Relaxed structures: β-Al0.75In0.25GaO3/β-Ga2O3 on β-Al0.25Ga1.75O3(−201)

Each layer is strained to the substrate's lattice, and an alloy is one ordered cell. In a superlattice, the layers' middles were held while the interfaces relaxed.

A superlattice of the two layers (Al9Ga36In3O72), relaxed in r2SCAN:
120
Lattice="14.6675 0 0 0 3.023 0 5.9236 0 28.2103" pbc="T T T"
Ga 2.205 1.512 0.02
O 12.975 0 0.979
O 10.739 1.512 0.96
O 3.138 0 1.079
O 8.28 0 1.249
O 5.71 1.512 1.21
O 0.756 1.512 1.269
Ga 7.403 1.512 1.815
Ga 14.587 0 1.858
Ga 10.995 1.512 2.805
Ga 3.379 0 2.932
O 10.12 0 3.362
O 2.504 1.512 3.502
O 14.843 0 3.71
O 7.32 1.512 3.661
O 12.58 1.512 3.71
O 4.997 0 3.783
In 8.47 0 4.687
Al 13.206 0 4.692
Al 1.11 1.512 4.678
Al 5.645 1.512 4.718
O 14.134 1.512 5.639
O 1.734 0 5.688
O 6.551 0 5.74
O 11.783 0 5.901
O 4.244 1.512 5.929
O 9.198 1.512 5.899
Ga 3.389 0 6.515
Ga 10.905 1.512 6.482
Ga 14.44 1.512 7.482
Ga 6.816 0 7.596
O 13.57 0 8.055
O 5.956 1.512 8.193
O 10.78 1.512 8.336
O 3.624 0 8.386
O 16.018 1.512 8.405
O 8.436 0 8.466
Al 1.986 0 9.369
In 11.939 0 9.4
Al 4.565 1.512 9.398
Al 9.09 1.512 9.392
O 5.2 0 10.366
O 10.02 0 10.431
O 2.908 1.512 10.372
O 15.228 0 10.583
O 7.707 1.512 10.639
O 12.677 1.512 10.619
Ga 6.838 0 11.209
Ga 14.39 1.512 11.227
Ga 10.329 0 12.285
Ga 3.058 1.512 12.251
O 16.833 0 12.824
O 9.465 1.512 12.872
O 6.975 0 13.087
O 11.97 0 13.14
O 4.674 1.512 13.117
O 14.366 1.512 13.093
Al 5.327 0 14.073
Ga 15.359 0 14.107
Ga 7.995 1.512 14.103
Al 12.647 1.512 14.056
O 8.67 0 15.13
O 13.59 0 15.072
O 6.242 1.512 15.086
O 16.036 1.512 15.121
O 3.906 0 15.288
O 11.235 1.512 15.3
Ga 10.357 0 15.878
Ga 17.709 1.512 15.885
Ga 13.765 0 16.935
Ga 6.436 1.512 16.945
O 5.585 0 17.548
O 12.922 1.512 17.547
O 15.416 0 17.746
O 10.486 0 17.755
O 8.083 1.512 17.753
O 17.822 1.512 17.756
Ga 4.119 0 18.805
Ga 8.747 0 18.761
Ga 11.453 1.512 18.805
Ga 16.075 1.512 18.759
O 12.102 0 19.831
O 17.046 0 19.812
O 4.768 1.512 19.831
O 9.713 1.512 19.812
O 7.279 0 20.035
O 14.612 1.512 20.035
Ga 13.754 0 20.623
Ga 6.42 1.512 20.623
Ga 17.193 0 21.672
Ga 9.86 1.512 21.672
O 9.001 0 22.259
O 16.335 1.512 22.259
O 13.901 0 22.482
O 18.846 0 22.463
O 6.567 1.512 22.482
O 11.512 1.512 22.463
Ga 7.512 0 23.495
Ga 12.161 0 23.489
Ga 14.867 1.512 23.489
Ga 19.495 1.512 23.489
O 5.774 0 24.526
O 8.154 1.512 24.516
O 13.139 1.512 24.481
O 15.499 0 24.556
O 18.01 1.512 24.728
O 10.701 0 24.756
Ga 17.165 0 25.334
Ga 9.803 1.512 25.273
Ga 13.439 1.512 26.306
Ga 5.874 0 26.387
O 12.601 0 26.897
O 19.689 1.512 26.984
O 9.836 1.512 27.121
O 7.502 0 27.203
O 17.406 0 27.186
O 15.052 1.512 27.157
In 10.943 0 28.185
Ga 15.674 0 28.194
Al 18.296 1.512 28.186
